Relaxed structures from a DFT study of Ni substituting for Co at the Σ11 (113)[1-10] symmetric tilt grain boundary in fluorite CoSi2

They can include metastable forms and reference structures, such as a clean host or a free molecule. Learned potentials proposed many of the starting structures, and made any amorphous part.

A slab (Co59NiSi120, net moment 1.2 μB), relaxed in r2SCAN with the first 26 atoms held:
180
Lattice="9.3966 6.233 0 -5.638 6.233 0 0 0 36.9" pbc="T T F"
Si 1.898 6.158 16.86
Si 3.777 12.391 16.86
Si -1.894 6.297 16.988
Si 5.623 6.297 16.988
Co -0.006 2.196 17.152
Co 1.874 8.429 17.152
Si -3.769 4.502 17.34
Si 3.748 4.502 17.34
Si -0.004 4.662 17.339
Si 1.875 10.895 17.339
Co -3.834 6.801 18.39
Co 3.683 6.801 18.39
Co 0.057 6.857 18.439
Co 7.574 6.857 18.439
Si -1.757 2.994 18.504
Si 1.75 2.966 18.503
Si 0.123 9.226 18.504
Si 3.63 9.199 18.503
Si -3.775 4.689 19.567
Si 3.742 4.689 19.567
Si 0.009 4.753 19.599
Si 1.889 10.986 19.599
Si -1.894 6.41 19.857
Si 5.624 6.41 19.857
Si 0.006 0.122 19.954
Si 1.886 6.355 19.954
Si -0.045 3.308 6.503
Si 1.834 9.541 6.503
Co 0.043 5.592 6.836
Co 7.561 5.593 6.836
Si 0.108 7.9 7.226
Si 7.625 7.9 7.226
Si 1.733 1.738 7.259
Si 3.613 7.971 7.258
Si -1.783 6.137 7.972
Si 5.735 6.137 7.973
Si -5.604 6.228 7.971
Si 1.913 6.227 7.971
Co -1.922 8.365 8.243
Co 5.595 8.365 8.243
Co -0.018 2.237 8.616
Co 1.861 8.47 8.615
Si -3.781 4.382 8.699
Si 3.736 4.382 8.699
Si 0.026 4.478 8.771
Si 1.906 10.71 8.771
Si -1.976 2.722 9.588
Si 1.931 2.734 9.623
Si -0.096 8.956 9.588
Si 3.81 8.967 9.623
Co -1.923 5.003 9.905
Co 1.917 5.003 9.946
Co 5.594 5.003 9.905
Co 3.797 11.236 9.946
Si -1.897 7.275 10.334
Si 5.621 7.275 10.334
Si -0.006 0.995 10.457
Si 1.873 7.228 10.457
Si -0.017 5.571 11.12
Si 7.501 5.571 11.12
Si -3.75 5.572 11.176
Si 3.768 5.572 11.176
Co 1.9 1.593 11.616
Co -0.039 7.819 11.598
Co 3.779 7.826 11.616
Co 7.478 7.818 11.599
Si -1.896 3.873 11.955
Si 1.89 3.88 11.966
Si 5.621 3.873 11.955
Si 3.769 10.113 11.966
Si -0.014 2.16 12.794
Si -1.883 8.397 12.834
Si 1.866 8.393 12.794
Si 5.634 8.397 12.834
Co -0.008 4.467 13.11
Co 1.871 10.7 13.11
Co -3.758 4.452 13.177
Co 3.759 4.452 13.177
Si -3.767 6.714 13.621
Si 0 6.715 13.613
Si 3.751 6.714 13.621
Si 7.517 6.715 13.613
Si -1.875 5.024 14.346
Si 1.865 5.026 14.338
Si 5.642 5.024 14.346
Si 3.744 11.259 14.338
Co -0.007 1.048 14.874
Co -1.88 7.261 14.885
Co 1.873 7.281 14.874
Co 5.637 7.261 14.885
Si 3.762 3.315 15.136
Si -0.011 3.357 15.059
Si 5.642 9.548 15.136
Si 1.869 9.59 15.059
Si 1.945 1.595 16.057
Si 3.825 7.828 16.057
Si -0.081 7.85 16.075
Si 7.436 7.85 16.075
Co -1.856 3.929 16.399
Co 1.845 3.88 16.38
Co 5.661 3.929 16.399
Co 3.724 10.113 16.38
Co 1.869 4.016 20.517
Co -1.876 4.079 20.5
Co 5.64 4.079 20.5
Co 3.749 10.249 20.517
Si 1.879 1.737 20.758
Si -0.006 8 20.758
Si 3.758 7.971 20.76
Si 7.511 7.999 20.758
Si -0.013 3.455 21.747
Si 3.764 3.46 21.747
Si 1.867 9.687 21.745
Si 5.644 9.692 21.745
Co -0.003 1.181 21.949
Co -1.883 7.415 21.931
Co 5.635 7.414 21.931
Co 1.876 7.414 21.95
Si -1.886 5.17 22.522
Si 1.878 5.164 22.505
Si 5.627 5.169 22.523
Si 3.757 11.397 22.509
Si -3.759 6.847 23.205
Si 3.76 6.85 23.201
Si -0.008 6.863 23.216
Si 7.511 6.861 23.22
Co -3.764 4.592 23.726
Co 0.002 4.603 23.706
Co 3.748 4.592 23.733
Co 1.879 10.836 23.702
Si -0.012 2.299 24.011
Si -1.891 8.517 24.028
Si 1.87 8.538 24.011
Si 5.625 8.52 24.031
Si -1.875 4.027 24.892
Si 1.864 3.992 24.873
Si 5.649 4.027 24.889
Si 3.748 10.242 24.886
Co 1.842 1.706 25.227
Co 3.72 7.935 25.227
Co 0.01 7.976 25.238
Co 7.53 7.977 25.239
Si -3.766 5.704 25.714
Si 0.01 5.735 25.664
Si 3.775 5.711 25.706
Si 7.549 5.726 25.677
Si -1.887 7.407 26.419
Si 5.636 7.413 26.419
Si -0.029 1.162 26.505
Si 1.853 7.424 26.499
Ni 1.842 5.134 26.938
Co -1.804 5.177 26.91
Co 5.699 5.182 26.905
Co 3.723 11.357 26.945
Si 1.805 2.794 27.187
Si -1.879 2.875 27.234
Si -0.001 9.112 27.231
Si 3.693 9.061 27.176
Si -3.68 4.613 28.014
Si 3.86 4.605 28.034
Si -0.099 4.55 28.216
Si 1.813 10.783 28.161
Co -1.947 8.6 28.338
Co 5.571 8.598 28.341
Co -0.042 2.299 28.574
Co 1.833 8.524 28.56
Si 0.011 0.059 28.931
Si -1.87 6.335 28.946
Si 5.662 6.333 28.95
Si 1.868 6.307 28.998
Co 1.908 3.984 29.205
Co 3.789 10.197 29.232
Si 3.787 7.925 29.647
Si -0.129 8.049 29.573
Si 7.393 8.054 29.575
Si 1.907 1.702 29.657
Co -3.766 5.689 29.969
Co 3.757 5.682 29.967
Si 3.914 3.501 30.426
Si 5.797 9.74 30.418

A slab (Co59NiSi120, net moment 0.6 μB), relaxed in r2SCAN with the first 26 atoms held:
180
Lattice="9.3966 6.233 0 -5.638 6.233 0 0 0 36.9" pbc="T T F"
Si 1.898 6.158 16.86
Si 3.777 12.391 16.86
Si -1.894 6.297 16.988
Si 5.623 6.297 16.988
Co -0.006 2.196 17.152
Co 1.874 8.429 17.152
Si -3.769 4.502 17.34
Si 3.748 4.502 17.34
Si -0.004 4.662 17.339
Si 1.875 10.895 17.339
Co -3.834 6.801 18.39
Co 3.683 6.801 18.39
Co 0.057 6.857 18.439
Co 7.574 6.857 18.439
Si -1.757 2.994 18.504
Si 1.75 2.966 18.503
Si 0.123 9.226 18.504
Si 3.63 9.199 18.503
Si -3.775 4.689 19.567
Si 3.742 4.689 19.567
Si 0.009 4.753 19.599
Si 1.889 10.986 19.599
Si -1.894 6.41 19.857
Si 5.624 6.41 19.857
Si 0.006 0.122 19.954
Si 1.886 6.355 19.954
Si -0.045 3.308 6.503
Si 1.834 9.541 6.502
Co 0.043 5.592 6.836
Co 7.561 5.592 6.836
Si 0.107 7.9 7.226
Si 7.625 7.9 7.226
Si 1.733 1.738 7.258
Si 3.613 7.972 7.258
Si -1.783 6.137 7.972
Si 5.735 6.137 7.973
Si -5.604 6.228 7.971
Si 1.913 6.228 7.971
Co -1.922 8.365 8.243
Co 5.595 8.365 8.243
Co -0.019 2.237 8.615
Co 1.861 8.47 8.615
Si -3.781 4.382 8.699
Si 3.736 4.382 8.698
Si 0.026 4.478 8.771
Si 1.905 10.71 8.771
Si -1.976 2.723 9.588
Si 1.93 2.734 9.623
Si -0.097 8.956 9.588
Si 3.809 8.967 9.623
Co -1.923 5.003 9.905
Co 1.917 5.003 9.946
Co 5.594 5.003 9.905
Co 3.797 11.236 9.946
Si -1.897 7.275 10.334
Si 5.62 7.275 10.334
Si -0.006 0.995 10.457
Si 1.873 7.229 10.457
Si -0.017 5.571 11.12
Si 7.501 5.571 11.12
Si -3.75 5.572 11.176
Si 3.767 5.572 11.176
Co 1.9 1.593 11.616
Co -0.039 7.819 11.598
Co 3.779 7.826 11.616
Co 7.478 7.818 11.598
Si -1.896 3.873 11.955
Si 1.89 3.88 11.966
Si 5.621 3.874 11.955
Si 3.769 10.113 11.966
Si -0.014 2.16 12.794
Si -1.883 8.397 12.834
Si 1.866 8.393 12.794
Si 5.634 8.397 12.834
Co -0.008 4.467 13.11
Co 1.871 10.7 13.11
Co -3.758 4.452 13.177
Co 3.759 4.452 13.177
Si -3.767 6.714 13.621
Si 0 6.715 13.613
Si 3.75 6.714 13.621
Si 7.517 6.715 13.613
Si -1.875 5.024 14.346
Si 1.865 5.026 14.338
Si 5.642 5.024 14.346
Si 3.744 11.259 14.339
Co -0.007 1.048 14.874
Co -1.88 7.261 14.885
Co 1.873 7.281 14.874
Co 5.637 7.261 14.885
Si 3.762 3.315 15.136
Si -0.011 3.357 15.059
Si 5.642 9.548 15.136
Si 1.869 9.59 15.059
Si 1.946 1.595 16.057
Si 3.825 7.828 16.057
Si -0.081 7.85 16.075
Si 7.436 7.85 16.075
Co -1.856 3.929 16.399
Co 1.845 3.88 16.38
Co 5.661 3.929 16.399
Co 3.724 10.113 16.381
Co 1.869 4.017 20.518
Co -1.876 4.079 20.5
Co 5.64 4.079 20.499
Co 3.749 10.248 20.517
Si 1.879 1.739 20.76
Si -0.005 8 20.757
Si 3.757 7.97 20.76
Si 7.51 8 20.758
Si -0.012 3.457 21.749
Si 3.764 3.459 21.746
Si 1.866 9.685 21.744
Si 5.644 9.691 21.743
Co -0.004 1.182 21.947
Co -1.879 7.414 21.929
Co 5.634 7.414 21.931
Co 1.875 7.413 21.951
Si -1.886 5.171 22.523
Si 1.877 5.163 22.511
Si 5.627 5.169 22.522
Si 3.757 11.399 22.508
Si -3.757 6.849 23.2
Si 3.759 6.847 23.204
Si -0.007 6.862 23.223
Si 7.51 6.862 23.22
Co -3.766 4.592 23.723
Co 0.002 4.604 23.711
Co 3.749 4.591 23.73
Co 1.879 10.833 23.699
Si -0.009 2.302 24.009
Si -1.892 8.518 24.031
Si 1.867 8.534 24.014
Si 5.624 8.521 24.029
Si -1.875 4.031 24.889
Si 1.867 4.009 24.895
Si 5.646 4.023 24.886
Si 3.747 10.241 24.885
Co 1.842 1.704 25.217
Co 3.72 7.935 25.226
Co 0.01 7.971 25.245
Co 7.53 7.981 25.236
Si -3.775 5.708 25.708
Si 0.033 5.725 25.688
Si 3.748 5.705 25.715
Si 7.554 5.732 25.667
Si -1.893 7.415 26.426
Si 5.633 7.408 26.413
Si -0.023 1.168 26.501
Si 1.856 7.399 26.511
Co -1.827 5.185 26.901
Co 5.711 5.18 26.888
Co 3.72 11.36 26.945
Co 1.844 5.118 26.976
Si 1.81 2.815 27.171
Si -1.88 2.88 27.227
Si 0 9.113 27.234
Si 3.689 9.059 27.173
Si -3.683 4.608 28.012
Si 3.856 4.614 28.007
Si -0.078 4.538 28.138
Si 1.811 10.794 28.169
Co 5.574 8.591 28.339
Co -1.954 8.611 28.354
Co -0.04 2.303 28.57
Co 1.834 8.547 28.567
Si 0.01 0.058 28.934
Si -1.858 6.329 28.944
Si 1.905 6.32 28.939
Si 5.66 6.323 28.93
Co 3.795 10.197 29.228
Ni 1.899 3.975 29.281
Si 1.9 1.671 29.624
Si 3.784 7.927 29.642
Si -0.12 8.036 29.573
Si 7.397 8.05 29.565
Co -3.76 5.676 29.965
Co 3.761 5.682 29.955
Si 4 3.524 30.427
Si 5.805 9.73 30.419

A slab (Co59NiSi120, net moment 1.2 μB), relaxed in r2SCAN with the first 26 atoms held:
180
Lattice="9.3966 6.233 0 -5.638 6.233 0 0 0 36.9" pbc="T T F"
Si 1.898 6.158 16.86
Si 3.777 12.391 16.86
Si -1.894 6.297 16.988
Si 5.623 6.297 16.988
Co -0.006 2.196 17.152
Co 1.874 8.429 17.152
Si -3.769 4.502 17.34
Si 3.748 4.502 17.34
Si -0.004 4.662 17.339
Si 1.875 10.895 17.339
Co -3.834 6.801 18.39
Co 3.683 6.801 18.39
Co 0.057 6.857 18.439
Co 7.574 6.857 18.439
Si -1.757 2.994 18.504
Si 1.75 2.966 18.503
Si 0.123 9.226 18.504
Si 3.63 9.199 18.503
Si -3.775 4.689 19.567
Si 3.742 4.689 19.567
Si 0.009 4.753 19.599
Si 1.889 10.986 19.599
Si -1.894 6.41 19.857
Si 5.624 6.41 19.857
Si 0.006 0.122 19.954
Si 1.886 6.355 19.954
Si -0.002 3.286 6.5
Si 1.815 9.538 6.483
Co 0.04 5.57 6.832
Co 7.556 5.575 6.846
Si 1.734 1.68 7.239
Si 0.122 7.866 7.191
Si 7.639 7.89 7.226
Si 3.642 8.001 7.256
Si -1.814 6.133 7.925
Si 5.73 6.128 7.976
Si -5.614 6.218 7.979
Si 1.919 6.179 7.961
Ni -1.904 8.408 8.243
Co 5.611 8.367 8.241
Co 0.002 2.222 8.614
Co 1.877 8.422 8.574
Si -3.782 4.373 8.705
Si 3.732 4.444 8.685
Si 0.019 4.469 8.773
Si 1.899 10.676 8.778
Si -1.956 2.729 9.584
Si 1.926 2.745 9.626
Si -0.052 8.957 9.587
Si 3.803 8.96 9.622
Co -1.928 5.024 9.893
Co 5.595 4.998 9.915
Co 3.795 11.228 9.946
Co 1.905 5.002 9.966
Si 5.626 7.276 10.333
Si -1.89 7.272 10.357
Si -0.009 0.99 10.46
Si 1.876 7.233 10.455
Si -0.018 5.57 11.122
Si 7.501 5.57 11.119
Si -3.756 5.57 11.176
Si 3.766 5.57 11.178
Co 1.902 1.593 11.612
Co -0.036 7.822 11.597
Co 3.781 7.823 11.616
Co 7.48 7.822 11.597
Si -1.896 3.879 11.946
Si 1.887 3.879 11.977
Si 5.623 3.875 11.962
Si 3.767 10.109 11.967
Si -0.012 2.162 12.792
Si -1.881 8.395 12.837
Si 1.868 8.394 12.792
Si 5.636 8.395 12.833
Co -0.013 4.468 13.113
Co 1.873 10.701 13.113
Co -3.758 4.452 13.174
Co 3.758 4.45 13.181
Si -3.766 6.715 13.619
Si 0 6.717 13.612
Si 3.752 6.713 13.62
Si 7.516 6.717 13.612
Si -1.877 5.024 14.347
Si 1.863 5.027 14.339
Si 5.643 5.025 14.347
Si 3.746 11.26 14.339
Co -0.005 1.048 14.872
Co -1.88 7.261 14.885
Co 1.872 7.282 14.873
Co 5.637 7.261 14.886
Si 3.762 3.314 15.138
Si -0.011 3.357 15.06
Si 5.642 9.548 15.134
Si 1.868 9.59 15.06
Si 1.945 1.595 16.057
Si -0.081 7.85 16.075
Si 3.825 7.828 16.057
Si 7.437 7.85 16.073
Co -1.856 3.929 16.4
Co 1.845 3.88 16.38
Co 5.661 3.929 16.4
Co 3.724 10.113 16.38
Co 1.869 4.016 20.518
Co -1.877 4.078 20.499
Co 5.641 4.078 20.499
Co 3.748 10.249 20.517
Si 1.878 1.738 20.76
Si -0.006 8 20.758
Si 3.758 7.971 20.759
Si 7.512 8 20.758
Si -0.013 3.453 21.746
Si 3.764 3.459 21.744
Si 1.867 9.686 21.746
Si 5.644 9.692 21.745
Co -0.004 1.18 21.95
Co -1.881 7.415 21.93
Co 1.876 7.413 21.95
Co 5.636 7.415 21.93
Si -1.888 5.171 22.521
Si 1.877 5.164 22.509
Si 5.63 5.171 22.52
Si 3.756 11.397 22.509
Si -3.757 6.849 23.203
Si 3.76 6.849 23.203
Si -0.007 6.862 23.221
Si 7.511 6.861 23.221
Co -3.765 4.593 23.724
Co -0.001 4.602 23.704
Co 3.753 4.593 23.724
Co 1.878 10.835 23.704
Si -0.01 2.302 24.013
Si -1.891 8.521 24.03
Si 1.87 8.535 24.013
Si 5.626 8.521 24.03
Si -1.874 4.028 24.89
Si 1.869 4.01 24.887
Si 5.643 4.028 24.89
Si 3.748 10.243 24.887
Co 1.843 1.705 25.224
Co 3.723 7.938 25.224
Co 0.012 7.976 25.238
Co 7.529 7.976 25.238
Si -3.77 5.705 25.711
Si 0.033 5.729 25.675
Si 3.747 5.705 25.711
Si 7.55 5.728 25.675
Si -1.886 7.408 26.418
Si 5.631 7.408 26.418
Si -0.024 1.167 26.505
Si 1.855 7.4 26.505
Co 1.842 5.126 26.946
Co -1.815 5.177 26.904
Co 5.702 5.177 26.904
Co 3.721 11.359 26.946
Si 1.808 2.824 27.175
Si -1.876 2.875 27.232
Si 0.003 9.109 27.232
Si 3.687 9.057 27.175
Si -3.681 4.613 28.012
Si 3.836 4.613 28.012
Si -0.068 4.551 28.167
Si 1.812 10.784 28.166
Co -1.944 8.599 28.337
Co 5.573 8.6 28.337
Co -0.043 2.299 28.575
Co 1.836 8.532 28.575
Si 0.01 0.061 28.934
Si -1.862 6.331 28.939
Si 1.89 6.294 28.933
Si 5.656 6.331 28.938
Co 1.912 3.968 29.229
Co 3.792 10.201 29.229
Si 3.79 7.927 29.649
Si -0.125 8.047 29.569
Si 7.393 8.046 29.569
Si 1.911 1.695 29.65
Co -3.762 5.688 29.964
Co 3.756 5.687 29.964
Si 3.922 3.505 30.415
Si 5.802 9.738 30.415

A slab (Co59NiSi120), relaxed in r2SCAN with the first 26 atoms held:
180
Lattice="9.3966 6.233 0 -5.638 6.233 0 0 0 36.9" pbc="T T F"
Si 1.898 6.158 16.86
Si 3.777 12.391 16.86
Si -1.894 6.297 16.988
Si 5.623 6.297 16.988
Co -0.006 2.196 17.152
Co 1.874 8.429 17.152
Si -3.769 4.502 17.34
Si 3.748 4.502 17.34
Si -0.004 4.662 17.339
Si 1.875 10.895 17.339
Co -3.834 6.801 18.39
Co 3.683 6.801 18.39
Co 0.057 6.857 18.439
Co 7.574 6.857 18.439
Si -1.757 2.994 18.504
Si 1.75 2.966 18.503
Si 0.123 9.226 18.504
Si 3.63 9.199 18.503
Si -3.775 4.689 19.567
Si 3.742 4.689 19.567
Si 0.009 4.753 19.599
Si 1.889 10.986 19.599
Si -1.894 6.41 19.857
Si 5.624 6.41 19.857
Si 0.006 0.122 19.954
Si 1.886 6.355 19.954
Si -0.027 3.294 6.503
Si 1.814 9.544 6.471
Co 0.054 5.583 6.831
Ni 7.543 5.591 6.874
Si 0.102 7.894 7.212
Si 7.644 7.911 7.226
Si 1.746 1.734 7.262
Si 3.639 8.002 7.254
Si 5.622 6.106 7.974
Si -5.565 6.238 7.957
Si -1.763 6.156 7.971
Si 1.905 6.206 7.98
Co 5.61 8.357 8.237
Co -1.91 8.379 8.252
Co -0.006 2.241 8.63
Co 1.877 8.44 8.572
Si -3.784 4.371 8.707
Si 3.748 4.405 8.671
Si 0.031 4.475 8.772
Si 1.879 10.663 8.808
Si -1.968 2.718 9.588
Si 1.943 2.742 9.625
Si -0.073 8.956 9.59
Si 3.806 8.961 9.623
Co -1.926 5.004 9.893
Co 5.601 5.005 9.937
Co 3.785 11.234 9.931
Co 1.922 5.007 9.952
Si -1.891 7.279 10.334
Si 5.624 7.274 10.332
Si 1.871 7.244 10.449
Si -0.004 0.988 10.458
Si -0.016 5.57 11.116
Si 7.505 5.573 11.129
Si -3.755 5.57 11.167
Si 3.767 5.573 11.182
Co 1.901 1.59 11.614
Co -0.038 7.814 11.603
Co 3.78 7.829 11.616
Co 7.481 7.82 11.598
Si -1.896 3.877 11.95
Si 1.893 3.877 11.969
Si 5.62 3.866 11.964
Si 3.767 10.116 11.96
Si -0.012 2.159 12.793
Si -1.883 8.396 12.834
Si 1.867 8.393 12.794
Si 5.636 8.395 12.833
Co -0.008 4.465 13.108
Co 1.874 10.7 13.115
Co -3.76 4.453 13.171
Co 3.758 4.451 13.182
Si -3.766 6.714 13.62
Si 0 6.714 13.614
Si 3.751 6.715 13.619
Si 7.518 6.717 13.614
Si -1.876 5.023 14.344
Si 1.864 5.027 14.338
Si 5.642 5.025 14.348
Si 3.746 11.26 14.338
Co -0.006 1.048 14.874
Co -1.88 7.26 14.885
Co 1.873 7.281 14.875
Co 5.638 7.263 14.886
Si 3.762 3.313 15.139
Si -0.012 3.357 15.058
Si 5.642 9.55 15.133
Si 1.869 9.589 15.061
Si 1.946 1.594 16.058
Si -0.081 7.849 16.075
Si 3.825 7.828 16.056
Si 7.436 7.851 16.075
Co -1.856 3.93 16.398
Co 1.844 3.88 16.38
Co 5.661 3.928 16.4
Co 3.725 10.113 16.38
Co 1.869 4.016 20.518
Co -1.877 4.078 20.499
Co 5.641 4.078 20.499
Co 3.748 10.249 20.518
Si 1.878 1.738 20.76
Si -0.006 8 20.758
Si 3.758 7.971 20.759
Si 7.511 7.999 20.758
Si -0.013 3.453 21.745
Si 3.764 3.459 21.745
Si 1.866 9.686 21.745
Si 5.643 9.692 21.745
Co -0.004 1.18 21.95
Co -1.881 7.415 21.93
Co 1.876 7.413 21.95
Co 5.636 7.415 21.93
Si -1.888 5.171 22.52
Si 1.877 5.164 22.51
Si 5.63 5.171 22.52
Si 3.756 11.397 22.509
Si -3.757 6.849 23.204
Si 3.76 6.849 23.204
Si -0.007 6.862 23.221
Si 7.511 6.861 23.221
Co -3.765 4.594 23.724
Co -0.002 4.601 23.704
Co 3.752 4.593 23.724
Co 1.878 10.834 23.704
Si -0.01 2.302 24.013
Si -1.891 8.521 24.03
Si 1.869 8.535 24.013
Si 5.626 8.521 24.03
Si -1.874 4.028 24.89
Si 1.869 4.01 24.887
Si 5.643 4.028 24.89
Si 3.748 10.243 24.887
Co 1.843 1.705 25.225
Co 3.723 7.938 25.225
Co 0.012 7.976 25.238
Co 7.529 7.976 25.238
Si -3.77 5.705 25.712
Si 0.033 5.728 25.675
Si 3.747 5.705 25.711
Si 7.55 5.728 25.675
Si -1.886 7.407 26.418
Si 5.631 7.407 26.418
Si -0.025 1.166 26.505
Si 1.855 7.399 26.505
Co 1.841 5.126 26.945
Co -1.815 5.177 26.904
Co 5.702 5.177 26.904
Co 3.721 11.359 26.945
Si 1.808 2.824 27.177
Si -1.876 2.875 27.232
Si 0.004 9.108 27.232
Si 3.687 9.057 27.177
Si -3.681 4.613 28.015
Si 3.836 4.613 28.015
Si -0.068 4.55 28.167
Si 1.812 10.783 28.167
Co -1.944 8.599 28.337
Co 5.573 8.599 28.338
Co -0.043 2.297 28.575
Co 1.836 8.53 28.575
Si 0.012 0.059 28.933
Si -1.862 6.331 28.939
Si 1.891 6.292 28.933
Si 5.655 6.331 28.939
Co 1.912 3.968 29.231
Co 3.792 10.201 29.231
Si -0.124 8.045 29.567
Si 7.393 8.045 29.568
Si 1.912 1.696 29.654
Si 3.791 7.929 29.655
Co -3.761 5.688 29.97
Co 3.757 5.688 29.97
Si 3.923 3.504 30.416
Si 5.802 9.737 30.416

A slab (Co59NiSi120), relaxed in r2SCAN with the first 26 atoms held:
180
Lattice="9.3966 6.233 0 -5.638 6.233 0 0 0 36.9" pbc="T T F"
Si 1.898 6.158 16.86
Si 3.777 12.391 16.86
Si -1.894 6.297 16.988
Si 5.623 6.297 16.988
Co -0.006 2.196 17.152
Co 1.874 8.429 17.152
Si -3.769 4.502 17.34
Si 3.748 4.502 17.34
Si -0.004 4.662 17.339
Si 1.875 10.895 17.339
Co -3.834 6.801 18.39
Co 3.683 6.801 18.39
Co 0.057 6.857 18.439
Co 7.574 6.857 18.439
Si -1.757 2.994 18.504
Si 1.75 2.966 18.503
Si 0.123 9.226 18.504
Si 3.63 9.199 18.503
Si -3.775 4.689 19.567
Si 3.742 4.689 19.567
Si 0.009 4.753 19.599
Si 1.889 10.986 19.599
Si -1.894 6.41 19.857
Si 5.624 6.41 19.857
Si 0.006 0.122 19.954
Si 1.886 6.355 19.954
Si -0.045 3.308 6.502
Si 1.834 9.541 6.502
Co 0.043 5.592 6.836
Co 7.56 5.592 6.836
Si 0.108 7.9 7.226
Si 7.625 7.9 7.226
Si 1.733 1.738 7.258
Si 3.613 7.971 7.258
Si -1.783 6.137 7.972
Si 5.734 6.137 7.972
Si -5.604 6.227 7.971
Si 1.913 6.227 7.971
Co -1.922 8.365 8.243
Co 5.595 8.365 8.243
Co -0.018 2.237 8.615
Co 1.861 8.469 8.614
Si -3.781 4.382 8.699
Si 3.736 4.382 8.698
Si 0.026 4.477 8.771
Si 1.905 10.71 8.771
Si -1.976 2.723 9.588
Si 1.931 2.734 9.623
Si -0.096 8.956 9.588
Si 3.81 8.967 9.623
Co -1.923 5.003 9.905
Co 1.917 5.003 9.946
Co 5.594 5.003 9.905
Co 3.797 11.236 9.946
Si -1.897 7.275 10.334
Si 5.621 7.275 10.334
Si -0.006 0.995 10.457
Si 1.873 7.229 10.457
Si -0.017 5.571 11.12
Si 7.501 5.571 11.12
Si -3.75 5.572 11.176
Si 3.767 5.572 11.176
Co 1.9 1.593 11.616
Co -0.039 7.818 11.598
Co 3.779 7.826 11.616
Co 7.478 7.818 11.598
Si -1.896 3.873 11.955
Si 1.89 3.88 11.966
Si 5.621 3.873 11.955
Si 3.769 10.113 11.966
Si -0.014 2.16 12.794
Si -1.883 8.397 12.834
Si 1.866 8.393 12.794
Si 5.634 8.397 12.834
Co -0.008 4.466 13.11
Co 1.871 10.7 13.11
Co -3.758 4.452 13.177
Co 3.759 4.452 13.177
Si -3.767 6.714 13.621
Si 0 6.715 13.613
Si 3.75 6.714 13.621
Si 7.517 6.715 13.613
Si -1.875 5.024 14.346
Si 1.865 5.026 14.338
Si 5.642 5.024 14.346
Si 3.744 11.259 14.338
Co -0.007 1.048 14.874
Co -1.88 7.261 14.885
Co 1.873 7.281 14.874
Co 5.637 7.261 14.885
Si 3.762 3.315 15.136
Si -0.011 3.357 15.059
Si 5.642 9.548 15.136
Si 1.869 9.59 15.059
Si 1.946 1.595 16.057
Si 3.825 7.828 16.057
Si -0.081 7.85 16.075
Si 7.436 7.85 16.075
Co -1.856 3.929 16.399
Co 1.845 3.88 16.38
Co 5.661 3.929 16.399
Co 3.724 10.113 16.38
Co 1.869 4.016 20.518
Co -1.876 4.079 20.499
Co 5.641 4.079 20.499
Co 3.748 10.249 20.518
Si 1.878 1.738 20.759
Si -0.006 8 20.758
Si 3.758 7.971 20.759
Si 7.512 8 20.757
Si -0.013 3.453 21.746
Si 3.764 3.459 21.744
Si 1.867 9.687 21.746
Si 5.644 9.692 21.744
Co -0.004 1.18 21.95
Co -1.882 7.414 21.93
Co 1.876 7.413 21.949
Co 5.636 7.415 21.93
Si -1.886 5.171 22.522
Si 1.877 5.164 22.51
Si 5.629 5.171 22.521
Si 3.756 11.396 22.51
Si -3.758 6.849 23.205
Si 3.76 6.848 23.201
Si -0.007 6.861 23.22
Si 7.51 6.861 23.221
Co -3.764 4.593 23.724
Co 0 4.601 23.705
Co 3.752 4.593 23.724
Co 1.876 10.834 23.705
Si -0.009 2.3 24.014
Si -1.892 8.521 24.029
Si 1.868 8.535 24.012
Si 5.626 8.52 24.029
Si -1.874 4.022 24.888
Si 1.868 4.008 24.891
Si 5.643 4.029 24.892
Si 3.747 10.244 24.886
Co 1.844 1.705 25.227
Co 3.722 7.939 25.222
Co 0.011 7.976 25.236
Co 7.529 7.972 25.239
Si -3.769 5.704 25.712
Si 0.035 5.727 25.676
Si 3.744 5.71 25.706
Si 7.545 5.723 25.681
Si -1.886 7.401 26.415
Si 5.63 7.409 26.414
Si -0.025 1.164 26.506
Si 1.856 7.398 26.499
Co -1.813 5.168 26.9
Co 5.689 5.183 26.912
Co 3.724 11.356 26.947
Co 1.845 5.128 26.955
Si 1.808 2.819 27.184
Si -1.879 2.87 27.235
Si 0.005 9.106 27.229
Si 3.688 9.056 27.174
Si -3.68 4.606 28.015
Si 3.831 4.56 27.982
Si -0.066 4.543 28.165
Si 1.814 10.778 28.154
Co -1.941 8.579 28.342
Co 5.567 8.593 28.338
Co -0.043 2.295 28.579
Co 1.838 8.528 28.562
Si 0.022 0.059 28.934
Si -1.864 6.315 28.935
Si 1.846 6.299 28.947
Si 5.689 6.336 28.935
Co 1.93 3.983 29.241
Co 3.79 10.203 29.235
Si 3.775 7.928 29.633
Si -0.117 8.041 29.564
Si 7.393 8.05 29.58
Si 1.915 1.691 29.653
Co -3.756 5.68 29.972
Ni 3.778 5.67 29.969
Si 3.919 3.467 30.438
Si 5.797 9.73 30.42
